Relaxed structures from a DFT study of an N vacancy near the interface of Si3N4 on Si(001)

They can include metastable forms and reference structures, such as a clean host or a free molecule. Learned potentials proposed many of the starting structures, and made any amorphous part.

A periodic cell (H18N71Si163, charge -1), relaxed in r2SCAN:
252
Lattice="11.5491 0 0 0 11.5491 0 0.5542 0.4135 28.1478" pbc="T T T"
N 6.875 3.535 0.032
Si 6.571 8.954 0.005
N 11.41 5.037 0.102
N 6.554 10.644 0.079
H 0.106 6.006 0.267
N 4.051 3.928 0.476
N 4.16 0.198 0.554
Si 9.698 0.475 0.743
Si 9.729 8.492 0.948
Si 9.931 4.563 0.98
Si 2.489 3.459 1.146
Si 5.654 3.797 1.215
Si 2.553 11.515 1.222
Si 2.824 7.725 1.318
Si 5.653 11.407 1.38
Si 5.223 7.839 1.523
Si 9.965 2.367 2.2
Si 2.133 5.666 2.339
Si 9.777 6.406 2.366
Si 5.892 5.816 2.499
Si 9.639 10.225 2.463
Si 5.995 1.908 2.566
Si 2.168 9.638 2.567
Si 2.272 1.799 2.699
Si 5.728 9.68 2.91
Si 8.037 2.162 3.716
Si 0.188 6.062 3.694
Si 0.2 2.144 3.775
Si 7.879 6.061 3.763
Si 0.102 9.888 3.757
Si 3.973 5.779 3.883
Si 7.834 9.854 3.937
Si 4.149 1.931 4.049
Si 3.85 9.74 4.205
Si 0.18 4.109 5.099
Si 7.928 4.084 5.106
Si 0.167 7.931 5.137
Si 0.165 0.225 5.19
Si 7.894 0.272 5.22
Si 7.854 7.895 5.236
Si 4.048 3.931 5.294
Si 3.951 7.709 5.313
Si 4.006 0.123 5.489
Si 9.826 4.063 6.51
Si 9.808 0.182 6.597
Si 2.061 4.034 6.557
Si 6.019 4.037 6.556
Si 5.931 7.847 6.597
Si 2.021 7.854 6.611
Si 9.809 7.865 6.551
Si 2.013 0.205 6.686
Si 6.012 0.189 6.682
Si 9.808 2.156 7.912
Si 9.808 5.954 7.933
Si 2.036 2.158 7.984
Si 5.975 2.152 7.976
Si 2.05 5.936 7.958
Si 5.964 5.938 7.957
Si 2.061 9.772 7.979
Si 5.967 9.762 7.977
Si 9.801 9.773 7.952
Si 4.005 2.161 9.295
Si 7.906 2.156 9.315
Si 11.681 2.156 9.348
Si 11.704 5.936 9.339
Si 4.004 5.961 9.288
Si 7.883 5.955 9.312
Si 7.879 9.746 9.343
Si 4.013 9.781 9.312
Si 11.708 9.751 9.357
Si 4.009 0.194 10.601
Si 7.883 0.192 10.605
Si 11.703 0.184 10.631
Si 3.994 4.075 10.686
Si 7.875 4.073 10.715
Si 11.705 4.064 10.746
Si 7.864 7.825 10.743
Si 4.007 7.851 10.705
Si 11.715 7.821 10.752
Si 5.943 0.231 11.928
Si 2.091 0.216 11.961
Si 5.913 4.09 12.049
Si 9.786 11.683 11.977
Si 2.102 4.083 12.098
Si 9.785 4.074 12.1
Si 2.108 7.835 12.127
Si 5.912 7.834 12.108
Si 9.784 7.789 12.118
Si 5.873 2.133 13.323
Si 9.779 2.066 13.288
Si 2.067 9.865 13.33
Si 5.975 9.878 13.284
Si 2.125 2.111 13.364
Si 9.786 9.768 13.362
Si 2.128 5.931 13.606
Si 5.876 5.916 13.57
Si 9.787 5.92 13.604
Si 7.829 2.015 14.566
Si 11.703 2.043 14.61
Si 4.04 10.029 14.572
Si 7.858 9.747 14.695
Si 11.703 9.796 14.716
Si 4.01 2.206 14.792
Si 7.8 5.838 14.943
Si 11.749 5.932 14.994
Si 4.015 5.921 15.117
Si 4.136 8.217 15.957
Si 7.834 11.713 15.971
Si 11.627 11.742 16.03
Si 4.019 0.292 16.12
Si 7.811 3.734 16.12
Si 11.668 3.808 16.124
Si 7.79 7.868 16.159
Si 11.854 7.994 16.24
Si 3.967 3.806 16.589
H 9.628 9.803 17.124
Si 9.679 0.681 17.323
Si 9.744 3.15 17.316
Si 9.767 8.318 17.314
Si 1.996 0.27 17.38
Si 2.387 8.692 17.384
Si 6.004 11.685 17.441
Si 5.913 8.5 17.468
Si 6.114 3.166 17.699
Si 1.774 3.348 17.745
N 6.028 10.095 18.198
N 2.147 10.273 18.223
N 6.229 1.529 18.499
N 1.618 1.668 18.469
N 2.783 7.447 18.542
H 6.362 6.565 18.737
N 5.651 7.29 18.684
N 9.724 3.96 18.918
N 1.271 4.568 18.943
H 11.597 7.299 18.903
N 6.535 4.268 19.009
H 6.656 10.074 19.009
N 3.949 5.051 19.442
Si 4.182 6.779 19.39
N 11.198 9.919 19.439
Si 9.963 11.156 19.448
Si 1.369 7.424 19.547
Si 9.902 8.711 19.624
Si 8.123 4.026 19.727
Si 11.279 4.238 19.762
Si 1.321 10.214 19.778
Si 0.836 1.382 20.07
N 8.815 10.044 20.141
N 10.732 0.839 20.298
Si 6.312 1.563 20.335
Si 5.222 4.146 20.258
Si 2.396 4.969 20.285
N 1.714 8.812 20.544
H 10.125 1.606 20.571
N 4.89 2.514 20.744
N 7.674 2.63 20.706
N 0.508 2.936 20.654
N 1.719 6.428 20.822
H 4.114 9.936 20.785
N 1.75 11.599 20.789
N 9.366 7.727 20.97
N 8.357 5.04 21.121
N 4.198 7.159 21.152
H 6.178 8.364 21.185
N 10.944 5.059 21.271
N 6.203 11.819 21.351
Si 2.654 7.799 21.52
H 6.53 5.579 21.571
Si 8.389 9.155 21.587
N 5.715 4.986 21.691
Si 9.595 6.127 21.68
N 3.025 4.553 21.849
N 6.698 9.009 21.776
N 4.076 10.062 21.798
Si 8.255 3.571 22.031
Si 11.26 3.486 22.052
Si 2.943 11.359 22.146
Si 4.279 1.753 22.243
Si 4.29 5.74 22.223
Si 5.785 10.441 22.184
N 9.779 2.782 22.375
H 11.609 8.786 22.483
H 11.051 11.586 22.762
Si 2.586 3.236 22.856
N 11.333 7.988 23.044
N 2.449 8.063 23.12
N 0.864 3.065 23.204
N 9.004 9.529 23.217
N 9.317 6.406 23.422
N 7.991 3.791 23.747
N 8.211 0.937 23.84
N 5.248 1.918 23.788
Si 9.844 8.08 23.822
N 2.212 10.845 23.764
N 10.93 11.524 23.774
Si 9.113 2.394 23.907
N 4.243 5.97 23.941
Si 1.125 7.444 23.92
N 6.071 10.748 23.933
N 1.356 5.812 24.137
Si 9.247 11.078 24.139
Si 6.52 0.834 24.337
H 4.456 7.875 24.268
Si 2.718 9.24 24.314
N 3.05 3.591 24.46
Si 8.417 5.316 24.486
H 0.601 5.301 24.584
N 4.325 8.773 24.726
Si 0.867 11.539 24.711
Si 12.027 2.756 24.823
Si 2.835 5.263 24.789
N 7.069 6.288 24.895
Si 5.521 5.624 25.027
N 10.31 2.509 25.055
Si 4.442 2.795 25.076
Si 5.578 9.756 25.248
N 1.434 8.448 25.315
N 1.328 1.486 25.509
N 10.125 8.393 25.549
N 5.258 4.123 25.798
N 8.838 10.838 25.828
N 11.967 4.078 25.914
N 9.142 4.877 26.02
N 6.56 0.983 26.111
N 11.932 10.726 26.099
Si 10.329 3.706 26.247
Si 11.689 9.052 26.233
N 3.925 1.749 26.35
N 7.01 8.834 26.277
Si 8.847 9.231 26.336
Si 6.799 7.069 26.444
N 2.83 5.381 26.535
N 4.755 10.573 26.48
N 5.231 6.503 26.589
Si 2.308 1.726 26.937
H 4.038 10.025 26.936
Si 5.04 0.623 26.967
Si 7.989 11.944 26.965
Si 4.464 5.058 27.08
Si 1.43 4.587 27.169
H 10.287 3.254 27.636
Si 8.604 5.081 27.681
N 7.824 6.587 27.695
Si 11.998 11.096 27.777
N 9.005 1.34 27.861
N 2.06 3.19 27.947
H 2.984 8.321 28.04
N 11.61 9.279 28.002
N 2.029 11.895 27.994
H 7.76 2.978 28.107
H 8.428 7.317 28.062
N 8.858 9.016 28.051

A periodic cell (H18N71Si163, charge +1), relaxed in r2SCAN:
252
Lattice="11.5491 0 0 0 11.5491 0 0.5542 0.4135 28.1478" pbc="T T T"
N 6.851 3.526 0.014
N 11.397 5.041 0.089
Si 6.566 8.937 0.064
N 6.549 10.626 0.118
H 0.117 5.995 0.295
N 4.032 3.902 0.438
N 4.148 0.201 0.566
Si 9.71 0.456 0.823
Si 9.917 4.567 0.979
Si 9.721 8.457 0.979
Si 2.472 3.46 1.145
Si 5.632 3.787 1.205
Si 2.54 11.515 1.244
Si 2.81 7.724 1.325
Si 5.639 11.405 1.414
Si 5.205 7.822 1.553
Si 9.964 2.375 2.224
Si 2.126 5.662 2.344
Si 9.767 6.388 2.384
Si 5.878 5.795 2.507
Si 9.626 10.197 2.489
Si 5.988 1.911 2.574
Si 2.158 9.633 2.579
Si 2.264 1.805 2.705
Si 5.713 9.67 2.932
Si 8.031 2.158 3.726
Si 0.185 6.05 3.704
Si 0.199 2.146 3.792
Si 7.867 6.042 3.773
Si 0.096 9.879 3.772
Si 3.964 5.765 3.891
Si 7.82 9.842 3.958
Si 4.144 1.925 4.055
Si 3.836 9.729 4.222
Si 0.183 4.104 5.115
Si 7.926 4.073 5.12
Si 0.166 7.92 5.144
Si 0.163 0.221 5.196
Si 7.891 0.266 5.227
Si 7.848 7.878 5.243
Si 4.046 3.921 5.304
Si 3.947 7.694 5.32
Si 4.004 0.118 5.494
Si 9.826 4.054 6.519
Si 9.807 0.175 6.602
Si 2.063 4.025 6.566
Si 6.019 4.027 6.563
Si 2.02 7.841 6.615
Si 5.928 7.833 6.602
Si 9.807 7.852 6.553
Si 2.012 0.198 6.689
Si 6.011 0.182 6.686
Si 9.812 2.146 7.919
Si 9.813 5.944 7.938
Si 9.805 9.762 7.95
Si 2.04 2.148 7.989
Si 5.978 2.142 7.983
Si 2.056 5.926 7.961
Si 5.968 5.926 7.962
Si 2.067 9.763 7.974
Si 5.971 9.751 7.974
Si 7.911 2.145 9.32
Si 4.01 2.15 9.298
Si 7.888 5.944 9.314
Si 11.714 5.926 9.336
Si 4.01 5.952 9.288
Si 7.884 9.734 9.338
Si 11.716 9.739 9.349
Si 4.019 9.77 9.305
Si 11.688 2.144 9.351
Si 4.019 0.179 10.596
Si 7.893 0.176 10.602
Si 11.717 0.167 10.625
Si 4.003 4.067 10.683
Si 7.884 4.063 10.717
Si 11.719 4.056 10.743
Si 4.018 7.843 10.697
Si 7.874 7.816 10.738
Si 11.733 7.812 10.742
Si 5.953 0.214 11.922
Si 2.106 0.196 11.956
Si 5.92 4.083 12.046
Si 9.801 11.663 11.966
Si 2.115 4.075 12.096
Si 9.802 4.068 12.094
Si 2.124 7.828 12.12
Si 5.92 7.827 12.099
Si 9.803 7.779 12.099
Si 2.145 2.095 13.347
Si 5.886 2.119 13.308
Si 9.808 2.051 13.263
Si 2.086 9.85 13.333
Si 5.985 9.864 13.283
Si 9.811 9.746 13.351
Si 2.147 5.928 13.599
Si 5.887 5.915 13.561
Si 9.811 5.922 13.589
Si 7.856 2.009 14.525
Si 11.728 2.019 14.59
Si 4.056 10.014 14.583
Si 7.881 9.72 14.673
Si 11.722 9.777 14.716
Si 4.026 2.179 14.779
Si 7.822 5.854 14.916
Si 11.771 5.935 14.983
Si 4.031 5.922 15.115
Si 7.88 11.699 15.91
Si 4.136 8.214 15.988
Si 11.655 11.723 16.023
Si 4.027 0.279 16.133
Si 7.867 3.747 16.056
Si 11.699 3.8 16.076
Si 7.793 7.861 16.166
Si 0.321 7.985 16.256
Si 3.987 3.79 16.552
H 9.649 9.798 17.155
Si 9.698 0.681 17.289
Si 9.784 3.168 17.273
Si 9.776 8.306 17.315
Si 2.39 8.69 17.427
Si 6.063 11.666 17.363
Si 2.001 11.799 17.405
Si 5.922 8.503 17.483
Si 6.177 3.204 17.608
Si 1.784 3.333 17.703
N 6.1 10.112 18.193
N 2.147 10.275 18.301
N 6.366 1.525 18.413
N 1.606 1.667 18.473
N 2.798 7.414 18.566
N 5.665 7.335 18.756
N 9.776 4.054 18.851
N 1.297 4.555 18.913
H 6.414 6.656 18.854
H 6.873 10.084 18.871
N 6.588 4.292 18.952
H 11.6 7.256 18.952
N 3.986 5.02 19.446
Si 4.196 6.761 19.408
Si 9.947 11.166 19.412
N 11.182 9.927 19.521
Si 8.2 4.132 19.65
Si 1.389 7.363 19.562
Si 9.879 8.726 19.618
Si 11.296 4.291 19.735
Si 1.308 10.189 19.845
Si 0.745 1.421 20.022
Si 6.58 1.639 20.146
N 8.768 10.071 20.111
N 10.651 0.897 20.25
Si 5.299 4.138 20.185
Si 2.42 4.862 20.25
H 10.019 1.673 20.42
N 7.848 2.694 20.584
N 0.478 2.97 20.647
N 1.734 8.762 20.573
N 5.087 2.465 20.675
N 1.749 6.329 20.834
N 1.626 11.656 20.841
H 4.153 11.279 20.936
N 9.332 7.778 20.986
H 6.149 8.705 20.979
N 8.353 5.11 21.081
N 4.184 7.077 21.201
N 10.926 5.101 21.253
N 6.489 0.513 21.48
Si 2.62 7.685 21.543
H 6.497 5.572 21.581
Si 8.393 9.209 21.587
N 5.737 4.902 21.672
Si 9.585 6.178 21.68
N 6.638 9.176 21.74
N 3.039 4.253 21.766
Si 11.215 3.529 22.033
Si 8.283 3.636 21.984
N 4.196 11.393 21.955
Si 5.125 1.498 22.089
Si 4.272 5.584 22.195
Si 5.983 10.641 22.318
N 9.757 2.816 22.374
Si 2.498 11.862 22.367
H 11.607 8.788 22.483
Si 2.431 2.997 22.802
H 11.019 11.584 22.812
N 11.338 7.998 23.059
N 2.446 8.158 23.1
N 0.759 3.089 23.226
N 8.983 9.551 23.223
N 9.299 6.434 23.418
N 7.959 3.83 23.698
N 5.361 1.877 23.771
Si 9.842 8.096 23.833
N 2.117 10.94 23.834
N 10.889 11.537 23.822
N 8.236 0.974 23.894
Si 9.089 2.452 23.901
N 4.195 5.889 23.882
Si 1.151 7.475 23.929
N 6.209 10.784 24.024
N 1.38 5.821 24.061
H 4.465 7.978 24.134
Si 9.228 11.092 24.191
N 3.063 3.452 24.314
Si 2.696 9.312 24.319
H 0.577 5.321 24.425
Si 6.625 0.864 24.497
Si 8.381 5.348 24.472
N 4.35 8.871 24.602
Si 2.811 5.146 24.709
Si 11.947 2.774 24.85
Si 0.768 11.575 24.813
N 7.017 6.304 24.854
Si 4.436 2.743 25.032
Si 5.482 5.609 24.983
N 10.25 2.541 25.076
N 1.442 8.49 25.321
Si 5.62 9.746 25.287
N 1.259 1.519 25.55
N 10.116 8.404 25.555
N 5.233 4.087 25.728
N 11.925 4.12 25.895
N 8.799 10.829 25.86
N 9.094 4.912 26.005
N 6.573 1.028 26.212
N 11.869 10.731 26.167
N 3.904 1.713 26.304
Si 10.286 3.756 26.252
N 6.982 8.819 26.271
Si 11.676 9.05 26.273
N 2.816 5.275 26.443
Si 6.745 7.056 26.427
Si 8.825 9.214 26.36
N 5.174 6.473 26.534
N 4.758 10.579 26.471
Si 5.023 0.625 27.003
Si 2.288 1.723 26.954
Si 4.441 5.005 27.037
H 4.06 10.023 26.952
Si 8.008 11.933 27.051
Si 1.404 4.577 27.156
H 10.233 3.263 27.625
Si 8.568 5.09 27.684
N 7.758 6.579 27.683
N 9.042 1.324 27.909
N 2.035 3.182 27.942
Si 11.991 11.079 27.852
H 2.991 8.322 28.039
N 11.61 9.243 28.036
N 2.032 11.882 27.996
H 7.754 2.974 28.115
H 8.354 7.312 28.059
N 8.845 8.986 28.064

A periodic cell (H18N71Si163, charge +3), relaxed in r2SCAN:
252
Lattice="11.5491 0 0 0 11.5491 0 0.5542 0.4135 28.1478" pbc="T T T"
N 6.861 3.535 0.017
Si 6.569 8.954 0.036
N 11.411 5.02 0.093
N 6.561 10.646 0.112
H 0.09 5.997 0.236
N 4.04 3.913 0.463
N 4.158 0.206 0.572
Si 9.715 0.448 0.784
Si 9.929 4.549 0.97
Si 9.723 8.467 0.955
Si 2.479 3.451 1.142
Si 5.645 3.795 1.209
Si 2.55 11.519 1.237
Si 2.812 7.73 1.323
Si 5.651 11.414 1.405
Si 5.213 7.836 1.537
Si 9.964 2.361 2.226
Si 2.127 5.669 2.348
Si 9.768 6.39 2.378
Si 5.884 5.809 2.504
Si 9.63 10.192 2.491
Si 5.997 1.917 2.579
Si 2.156 9.631 2.586
Si 2.268 1.807 2.716
Si 5.718 9.671 2.931
Si 8.037 2.162 3.73
Si 0.184 6.051 3.695
Si 0.203 2.146 3.79
Si 7.873 6.052 3.767
Si 0.091 9.888 3.768
Si 3.968 5.77 3.887
Si 7.818 9.858 3.955
Si 4.151 1.933 4.054
Si 3.836 9.747 4.218
Si 0.178 4.113 5.119
Si 7.927 4.084 5.12
Si 0.161 7.927 5.146
Si 0.16 0.228 5.202
Si 7.895 0.277 5.234
Si 7.852 7.888 5.244
Si 4.045 3.928 5.309
Si 3.958 7.697 5.319
Si 4.005 0.123 5.501
Si 9.826 4.062 6.52
Si 9.805 0.186 6.605
Si 2.063 4.036 6.566
Si 6.023 4.036 6.562
Si 5.932 7.848 6.601
Si 2.018 7.863 6.606
Si 9.803 7.868 6.553
Si 2.009 0.212 6.688
Si 6.013 0.192 6.686
Si 9.808 2.155 7.921
Si 9.808 5.956 7.936
Si 5.974 2.149 7.981
Si 2.037 2.159 7.988
Si 2.057 5.942 7.955
Si 5.963 5.934 7.96
Si 2.068 9.78 7.974
Si 5.971 9.764 7.976
Si 9.805 9.779 7.952
Si 4.007 2.164 9.291
Si 7.906 2.159 9.315
Si 11.682 2.16 9.346
Si 11.707 5.948 9.33
Si 4.007 5.971 9.282
Si 7.887 5.96 9.31
Si 7.883 9.747 9.337
Si 4.017 9.781 9.301
Si 11.71 9.754 9.347
Si 4.014 0.193 10.586
Si 7.887 0.19 10.598
Si 11.717 0.186 10.618
Si 3.995 4.079 10.671
Si 7.874 4.072 10.708
Si 11.714 4.072 10.731
Si 7.87 7.831 10.733
Si 11.729 7.833 10.74
Si 4.013 7.858 10.691
Si 2.102 0.214 11.947
Si 5.944 0.231 11.915
Si 5.912 4.101 12.034
Si 9.796 11.682 11.958
Si 2.108 4.095 12.084
Si 9.794 4.087 12.083
Si 2.119 7.84 12.113
Si 5.916 7.838 12.091
Si 9.796 7.795 12.102
Si 2.139 2.117 13.332
Si 5.878 2.136 13.296
Si 9.8 2.071 13.254
Si 9.8 9.772 13.344
Si 2.074 9.866 13.316
Si 5.981 9.875 13.266
Si 5.882 5.926 13.549
Si 2.138 5.943 13.588
Si 9.8 5.932 13.583
Si 7.843 2.03 14.524
Si 11.726 2.039 14.583
Si 4.047 10.028 14.563
Si 7.864 9.749 14.673
Si 11.714 9.791 14.706
Si 4.018 2.209 14.772
Si 7.809 5.859 14.916
Si 11.764 5.941 14.976
Si 4.024 5.936 15.101
Si 7.859 11.727 15.919
Si 4.133 8.224 15.96
Si 11.639 11.742 16.005
Si 4.021 0.295 16.098
Si 7.857 3.753 16.069
Si 11.697 3.812 16.081
Si 7.791 7.878 16.142
Si 11.852 7.995 16.235
Si 3.987 3.821 16.549
H 9.625 9.814 17.128
Si 9.692 0.692 17.287
Si 9.782 3.163 17.278
Si 9.761 8.326 17.305
Si 2.003 0.265 17.383
Si 2.379 8.701 17.389
Si 6.025 11.703 17.386
Si 5.918 8.532 17.458
Si 6.155 3.214 17.631
Si 1.796 3.34 17.706
N 6.074 10.136 18.174
N 2.139 10.28 18.249
N 6.261 1.549 18.453
N 1.627 1.667 18.461
N 2.783 7.465 18.554
N 5.67 7.377 18.733
H 6.4 6.673 18.81
N 9.779 3.99 18.877
N 6.613 4.316 18.947
N 1.31 4.561 18.912
H 11.593 7.254 18.918
H 6.794 10.102 18.906
N 3.998 5.107 19.422
Si 4.193 6.84 19.395
Si 9.957 11.175 19.408
N 11.178 9.923 19.453
Si 1.368 7.391 19.55
Si 9.866 8.73 19.613
Si 8.195 4.064 19.674
Si 11.312 4.269 19.739
Si 1.294 10.19 19.787
Si 0.804 1.407 20.034
N 8.787 10.09 20.123
N 10.709 0.876 20.249
Si 6.369 1.675 20.219
Si 5.321 4.264 20.174
Si 2.441 4.935 20.223
H 10.091 1.65 20.466
N 7.756 2.632 20.637
N 0.522 2.958 20.643
N 1.686 8.785 20.564
N 4.994 2.653 20.677
N 1.749 6.373 20.819
H 4.065 10.255 20.839
N 1.688 11.613 20.81
N 9.326 7.766 20.973
H 6.18 8.669 20.989
N 8.38 5.055 21.084
N 4.184 7.173 21.18
N 10.95 5.079 21.257
N 5.955 0.54 21.496
Si 2.614 7.749 21.532
H 6.546 5.687 21.577
Si 8.387 9.216 21.588
N 5.766 5.042 21.653
Si 9.593 6.156 21.671
N 6.661 9.204 21.713
N 3.065 4.409 21.783
N 4.024 10.325 21.861
Si 11.236 3.498 22.022
Si 8.273 3.596 21.997
Si 4.782 1.735 22.144
Si 4.317 5.725 22.204
Si 2.718 11.408 22.219
Si 5.745 10.539 22.288
N 9.774 2.785 22.361
H 11.605 8.768 22.478
Si 2.484 3.231 22.837
H 11.039 11.588 22.786
N 11.326 7.974 23.044
N 2.438 8.088 23.119
N 0.827 3.018 23.191
N 8.986 9.538 23.224
N 9.298 6.416 23.408
N 7.982 3.804 23.71
N 8.22 0.94 23.838
N 5.356 1.962 23.798
Si 9.833 8.081 23.824
N 2.158 10.865 23.803
N 10.913 11.524 23.797
Si 9.1 2.413 23.889
N 4.232 5.933 23.91
Si 1.122 7.434 23.921
N 6.078 10.79 23.991
N 1.374 5.786 24.084
H 4.468 7.91 24.23
Si 9.241 11.078 24.163
Si 2.706 9.234 24.338
Si 6.582 0.856 24.422
N 3.084 3.516 24.372
H 0.612 5.287 24.54
Si 8.399 5.329 24.471
N 4.333 8.802 24.696
Si 11.986 2.733 24.835
Si 2.84 5.217 24.753
Si 0.813 11.544 24.765
N 7.049 6.3 24.88
Si 5.511 5.624 25.016
N 10.28 2.514 25.053
Si 4.464 2.774 25.076
N 1.425 8.435 25.322
Si 5.587 9.751 25.291
N 1.306 1.485 25.524
N 10.112 8.394 25.549
N 5.247 4.117 25.776
N 8.821 10.837 25.842
N 11.954 4.08 25.888
N 9.121 4.891 26.004
N 11.911 10.71 26.134
N 6.575 1.003 26.165
Si 10.307 3.726 26.236
N 3.923 1.726 26.326
N 6.993 8.836 26.28
Si 11.675 9.033 26.253
Si 8.833 9.225 26.346
Si 6.777 7.07 26.442
N 2.825 5.321 26.484
N 4.753 10.572 26.506
N 5.205 6.496 26.569
Si 2.305 1.711 26.946
Si 5.041 0.622 26.994
H 4.055 10.021 26.99
Si 8.009 11.94 27.01
Si 4.457 5.04 27.068
Si 1.419 4.566 27.155
H 10.255 3.261 27.623
Si 8.588 5.086 27.673
N 7.799 6.587 27.69
Si 12.005 11.066 27.817
N 9.042 1.327 27.89
N 2.054 3.175 27.938
H 2.98 8.324 28.041
N 11.612 9.245 28.02
N 2.034 11.882 28.002
H 7.743 2.979 28.095
H 8.397 7.315 28.07
N 8.852 9.01 28.058
